Relaxed structures from a DFT study of one W atom on free-standing pristine monolayer GaSe

They can include metastable forms and reference structures, such as a clean host or a free molecule. Learned potentials proposed many of the starting structures, and made any amorphous part.

A slab (Ga32Se32W, net moment 4 μB), relaxed in r2SCAN+rVV10:
65
Lattice="15.0029 0 0 -7.5014 12.9929 0 0 0 19" pbc="T T F"
Se 1.881 1.087 6.191
Se 5.629 1.078 6.177
Se 9.37 1.078 6.177
Se 13.119 1.087 6.191
Se -0.002 4.339 6.176
Se 3.747 4.338 6.176
Se 7.5 4.331 6.195
Se 11.253 4.338 6.176
Se -1.877 7.579 6.193
Se 1.874 7.579 6.193
Se 5.618 7.578 6.177
Se 9.382 7.578 6.177
Se -3.746 10.824 6.176
Se -0.002 10.828 6.194
Se 3.742 10.824 6.176
Se 7.5 10.82 6.191
Ga -0.002 2.174 7.33
Ga 3.765 2.175 7.342
Ga 7.5 2.16 7.344
Ga 11.235 2.175 7.342
Ga -1.877 5.411 7.344
Ga 1.874 5.411 7.344
Ga 5.619 5.417 7.344
Ga 9.38 5.417 7.344
Ga 7.5 8.645 7.342
Ga -3.755 8.664 7.345
Ga -0.002 8.662 7.348
Ga 3.751 8.664 7.344
Ga -5.621 11.907 7.331
Ga -1.88 11.912 7.344
Ga 1.876 11.912 7.345
Ga 5.618 11.907 7.331
Ga -0.002 2.184 9.765
Ga 3.768 2.177 9.778
Ga 7.5 2.161 9.776
Ga 11.232 2.177 9.779
Ga -1.878 5.41 9.778
Ga 1.875 5.41 9.777
Ga 5.621 5.416 9.776
Ga 9.378 5.416 9.776
Ga 7.5 8.642 9.779
Ga -3.757 8.663 9.778
Ga -0.002 8.662 9.777
Ga 3.753 8.663 9.778
Ga -5.612 11.901 9.766
Ga -1.88 11.914 9.778
Ga 1.877 11.914 9.778
Ga 5.609 11.901 9.766
Se 5.628 1.083 10.943
Se 9.371 1.083 10.943
Se -0.002 4.333 10.946
Se 3.751 4.335 10.943
Se 7.5 4.331 10.925
Se 11.249 4.335 10.943
Se -1.879 7.578 10.931
Se 1.876 7.578 10.931
Se 5.622 7.577 10.943
Se 9.377 7.576 10.943
Se -3.751 10.827 10.946
Se -0.002 10.83 10.931
Se 3.748 10.827 10.946
Se 1.837 1.062 10.968
Se 13.162 1.062 10.968
Se 7.5 10.871 10.969
W -0.001 0.002 12.824

A slab (Ga32Se32W, net moment 4 μB), relaxed in r2SCAN+rVV10:
65
Lattice="15.0029 0 0 -7.5014 12.9929 0 0 0 19" pbc="T T F"
Se 1.909 1.063 6.247
Se 5.657 1.062 6.233
Se 9.4 1.062 6.233
Se 13.148 1.063 6.248
Se 0.027 4.322 6.248
Se 3.782 4.316 6.218
Se 7.529 4.313 6.238
Se 11.275 4.317 6.218
Se -1.846 7.569 6.232
Se 1.9 7.568 6.233
Se 5.653 7.563 6.238
Se 9.405 7.563 6.238
Se -3.718 10.81 6.233
Se 0.027 10.811 6.247
Se 3.772 10.81 6.234
Se 7.529 10.807 6.219
Ga 0.027 2.149 7.374
Ga 7.528 2.147 7.395
Ga 3.79 2.158 7.39
Ga 11.267 2.159 7.39
Ga -1.863 5.404 7.39
Ga 1.917 5.404 7.39
Ga 5.651 5.395 7.393
Ga 9.407 5.396 7.393
Ga -3.721 8.646 7.395
Ga 0.027 8.643 7.399
Ga 3.776 8.646 7.395
Ga 7.529 8.648 7.393
Ga -5.6 11.879 7.391
Ga -1.85 11.895 7.4
Ga 1.904 11.895 7.4
Ga 5.655 11.879 7.391
Ga 0.028 2.149 9.802
Ga 7.529 2.148 9.827
Ga 3.806 2.161 9.822
Ga 11.252 2.161 9.822
Ga -1.872 5.416 9.822
Ga 1.927 5.416 9.822
Ga 5.651 5.396 9.826
Ga 9.407 5.396 9.826
Ga -3.722 8.646 9.828
Ga 0.027 8.642 9.832
Ga 3.777 8.646 9.827
Ga 7.529 8.648 9.825
Ga -5.594 11.864 9.822
Ga -1.851 11.895 9.832
Ga 1.905 11.895 9.831
Ga 5.649 11.864 9.822
Se 1.909 1.064 10.991
Se 5.66 1.067 10.994
Se 9.398 1.067 10.993
Se 13.15 1.064 10.991
Se 0.028 4.321 10.991
Se 3.781 4.316 10.996
Se 7.529 4.316 10.981
Se 11.277 4.316 10.996
Se -1.852 7.568 10.994
Se 1.907 7.568 10.993
Se 5.654 7.563 10.98
Se 9.403 7.562 10.98
Se -3.721 10.805 10.994
Se 0.027 10.811 10.985
Se 3.775 10.805 10.993
Se 7.529 10.808 10.995
W 0.028 2.151 12.782

A slab (Ga32Se32W, net moment 2 μB), relaxed in r2SCAN+rVV10:
65
Lattice="15.0029 0 0 -7.5014 12.9929 0 0 0 19" pbc="T T F"
Se -3.693 10.79 6.046
Se 3.691 10.79 6.047
Se 1.879 1.102 6.126
Se 13.12 1.102 6.126
Se 1.872 7.553 6.149
Se -0.002 10.806 6.121
Se 7.5 10.867 6.098
Se 5.634 1.106 6.177
Se 9.366 1.106 6.177
Se -0.001 4.316 6.167
Se 3.774 4.344 6.227
Se 11.226 4.344 6.227
Se 7.5 4.372 6.205
Se -1.876 7.553 6.15
Se 5.662 7.625 6.264
Se 9.338 7.625 6.263
Ga -5.561 11.892 7.194
Ga 5.559 11.892 7.195
Ga -0.001 2.152 7.315
Ga 3.732 2.152 7.32
Ga 7.5 2.205 7.345
Ga 11.268 2.152 7.32
Ga -1.868 5.408 7.337
Ga 1.866 5.409 7.337
Ga -0.002 8.642 7.3
Ga -3.726 8.673 7.317
Ga 3.723 8.673 7.317
Ga -1.872 11.898 7.265
Ga 1.869 11.897 7.264
Ga 5.641 5.454 7.394
Ga 9.359 5.454 7.394
Ga 7.5 8.787 7.488
Ga -5.423 11.627 9.622
Ga 5.42 11.627 9.622
Ga -0.002 8.627 9.737
Ga -1.823 11.899 9.693
Ga 1.819 11.899 9.693
Ga 3.744 2.087 9.76
Ga 11.257 2.086 9.76
Ga -0.001 2.191 9.752
Ga 7.5 2.229 9.778
Ga -1.872 5.393 9.765
Ga 1.869 5.394 9.765
Ga 5.649 5.503 9.824
Ga 9.351 5.502 9.824
Ga -3.715 8.643 9.756
Ga 3.711 8.643 9.756
Ga 7.499 9.308 9.925
Se 5.639 1.059 10.901
Se 9.361 1.059 10.901
Se -0.001 4.327 10.932
Se 3.738 4.284 10.907
Se 11.262 4.283 10.908
Se -1.865 7.551 10.922
Se 1.861 7.551 10.924
Se 5.662 7.732 10.895
Se 9.337 7.732 10.893
Se -3.604 10.81 10.926
Se -0.002 10.806 10.879
Se 3.6 10.809 10.925
Se 1.718 0.949 10.97
Se 13.283 0.949 10.971
Se 7.5 4.373 10.985
W 7.5 11.833 10.973
Se 7.503 10.821 12.954

A slab (Ga32Se32W), relaxed in r2SCAN+rVV10:
65
Lattice="15.0029 0 0 -7.5014 12.9929 0 0 0 19" pbc="T T F"
Se 7.499 10.827 6.61
Se 1.889 1.115 7.085
Se 5.628 1.085 7.123
Se 9.37 1.086 7.124
Se 13.11 1.116 7.084
Se -0.001 4.32 7.144
Se 3.752 4.328 7.132
Se 7.5 4.326 7.123
Se 11.246 4.329 7.132
Se 5.604 7.549 7.087
Se 9.394 7.55 7.087
Se -1.887 7.585 7.143
Se 1.883 7.585 7.142
Se -3.716 10.826 7.084
Se -0.001 10.832 7.134
Se 3.715 10.826 7.085
Ga 7.499 8.739 8.055
Ga -5.695 11.871 8.052
Ga 5.693 11.873 8.054
Ga -0.001 2.132 8.284
Ga 3.754 2.162 8.284
Ga 7.499 2.166 8.284
Ga 11.245 2.162 8.284
Ga -1.879 5.413 8.286
Ga 1.875 5.414 8.287
Ga 5.63 5.41 8.284
Ga 9.369 5.41 8.285
Ga -3.781 8.68 8.284
Ga -0.001 8.662 8.288
Ga 3.777 8.68 8.284
Ga -1.878 11.917 8.285
Ga 1.875 11.917 8.285
W 7.5 10.829 9.5
Ga -0.002 2.131 10.717
Ga 3.754 2.162 10.714
Ga 7.499 2.166 10.713
Ga 11.246 2.162 10.714
Ga -1.879 5.414 10.713
Ga 1.874 5.414 10.714
Ga 5.63 5.411 10.714
Ga 9.369 5.411 10.715
Ga -3.781 8.679 10.717
Ga 0 8.662 10.715
Ga 3.778 8.679 10.716
Ga -1.878 11.917 10.715
Ga 1.875 11.917 10.715
Ga 7.502 8.74 10.946
Ga -5.695 11.872 10.947
Ga 5.69 11.87 10.947
Se 1.89 1.115 11.915
Se 5.629 1.086 11.875
Se 9.371 1.086 11.874
Se 13.11 1.114 11.915
Se -0.002 4.32 11.858
Se 3.753 4.329 11.867
Se 7.499 4.326 11.875
Se 11.246 4.329 11.867
Se 9.396 7.549 11.916
Se -1.886 7.585 11.859
Se 1.884 7.585 11.86
Se 5.606 7.55 11.913
Se -3.717 10.826 11.915
Se -0.002 10.833 11.866
Se 3.712 10.825 11.916
Se 7.499 10.829 12.39

A slab (Ga32Se32W, net moment 2 μB), relaxed in r2SCAN+rVV10:
65
Lattice="15.0029 0 0 -7.5014 12.9929 0 0 0 19" pbc="T T F"
Se 1.967 1.138 6.847
Se 13.033 1.138 6.848
Se 7.5 10.72 6.847
Se 7.5 4.332 7.212
Se -1.868 7.585 7.242
Se 1.865 7.585 7.242
Se -0.002 10.818 7.242
Se 5.633 1.084 7.257
Se 9.367 1.084 7.257
Se 3.754 4.339 7.257
Se 11.246 4.338 7.257
Se 5.621 7.573 7.257
Se 9.379 7.573 7.257
Se -0.002 4.19 7.472
Se -3.875 10.899 7.472
Se 3.872 10.899 7.471
Ga -0.002 1.725 8.265
Ga 3.658 2.114 8.311
Ga 11.341 2.114 8.311
Ga 7.5 8.768 8.311
Ga -6.01 12.132 8.264
Ga 6.007 12.131 8.265
Ga 7.5 2.185 8.398
Ga -1.885 5.413 8.406
Ga 1.882 5.413 8.406
Ga 5.641 5.405 8.398
Ga 9.359 5.405 8.398
Ga -3.757 8.657 8.406
Ga -0.001 8.663 8.411
Ga 3.754 8.657 8.406
Ga -1.874 11.918 8.406
Ga 1.871 11.918 8.406
W 15.001 0 10.284
Ga 3.693 2.133 10.779
Ga 11.307 2.133 10.779
Ga 7.5 2.196 10.824
Ga 5.651 5.399 10.824
Ga 9.349 5.399 10.824
Ga -1.946 5.468 10.822
Ga 1.943 5.468 10.822
Ga -3.739 8.575 10.822
Ga 3.736 8.574 10.821
Ga 7.5 8.727 10.78
Ga -1.795 11.942 10.822
Ga 1.792 11.942 10.821
Ga -0.002 8.662 10.857
Ga -0.001 2.338 10.999
Ga -5.479 11.824 10.998
Ga 5.476 11.824 10.999
Se 5.612 1.109 11.96
Se 9.387 1.109 11.96
Se 3.766 4.307 11.961
Se 7.5 4.331 12.026
Se 11.234 4.307 11.961
Se -0.002 4.45 11.985
Se 5.653 7.577 11.961
Se 9.346 7.577 11.961
Se -3.65 10.768 11.985
Se 3.646 10.768 11.985
Se -1.873 7.581 12.053
Se 1.87 7.582 12.053
Se -0.002 10.823 12.053
Se 1.923 1.111 12.153
Se 13.077 1.111 12.153
Se 7.5 10.771 12.153

A slab (Ga32Se32W, net moment 4 μB), relaxed in r2SCAN+rVV10:
65
Lattice="15.0029 0 0 -7.5014 12.9929 0 0 0 19" pbc="T T F"
Se -0.201 4.21 6.096
Se 1.869 7.674 6.327
Se 11.086 4.249 6.39
Se -1.925 7.611 6.429
Se 9.323 1.022 6.527
Se 3.736 4.301 6.46
Se 9.324 7.573 6.531
Se -3.804 10.839 6.549
Se 5.551 1.078 6.638
Se 7.39 4.298 6.641
Se 5.604 7.539 6.645
Se -0.038 10.81 6.573
Se 3.749 10.809 6.634
Se 7.467 10.83 6.573
Se 13.172 1.129 6.775
Se 1.795 1.159 6.812
Ga 1.664 5.418 7.123
Ga -1.972 5.356 7.427
Ga -0.014 8.593 7.63
Ga 7.479 2.105 7.746
Ga 11.155 2.157 7.698
Ga 9.337 5.389 7.66
Ga -3.777 8.646 7.664
Ga 3.693 8.609 7.73
Ga 7.494 8.668 7.742
Ga -1.924 11.877 7.733
Ga 1.838 11.886 7.739
Ga 3.728 2.239 7.827
Ga 5.504 5.371 7.797
Ga -5.665 11.897 7.751
Ga 5.627 11.9 7.796
Ga -0.042 2.411 7.967
Ga 0.945 4.632 9.238
Ga -1.719 5.087 9.863
Ga 11.188 2.121 10.127
Ga 9.426 5.376 10.08
Ga 0.017 8.464 10.075
Ga -3.714 8.558 10.097
Ga 7.525 2.074 10.175
Ga 3.722 8.532 10.177
Ga 7.527 8.648 10.174
Ga -5.646 11.831 10.169
Ga -1.874 11.808 10.154
Ga 1.86 11.838 10.167
Ga 5.663 11.897 10.214
Ga 3.827 2.205 10.283
Ga 5.593 5.35 10.253
W 0.025 2.947 10.8
Se 1.783 1.157 11.134
Se -1.836 7.304 11.107
Se 13.174 1.177 11.208
Se 11.331 4.307 11.186
Se 5.666 0.965 11.343
Se 7.566 4.281 11.264
Se 5.646 7.55 11.328
Se 9.403 7.521 11.28
Se -3.748 10.736 11.308
Se -0.001 10.651 11.252
Se 3.743 10.748 11.306
Se 9.378 0.999 11.359
Se 1.859 7.449 11.42
Se 7.511 10.796 11.396
Ga 1.814 4.975 11.552
Se 4.064 4.154 11.812
Se 0.01 4.163 12.904
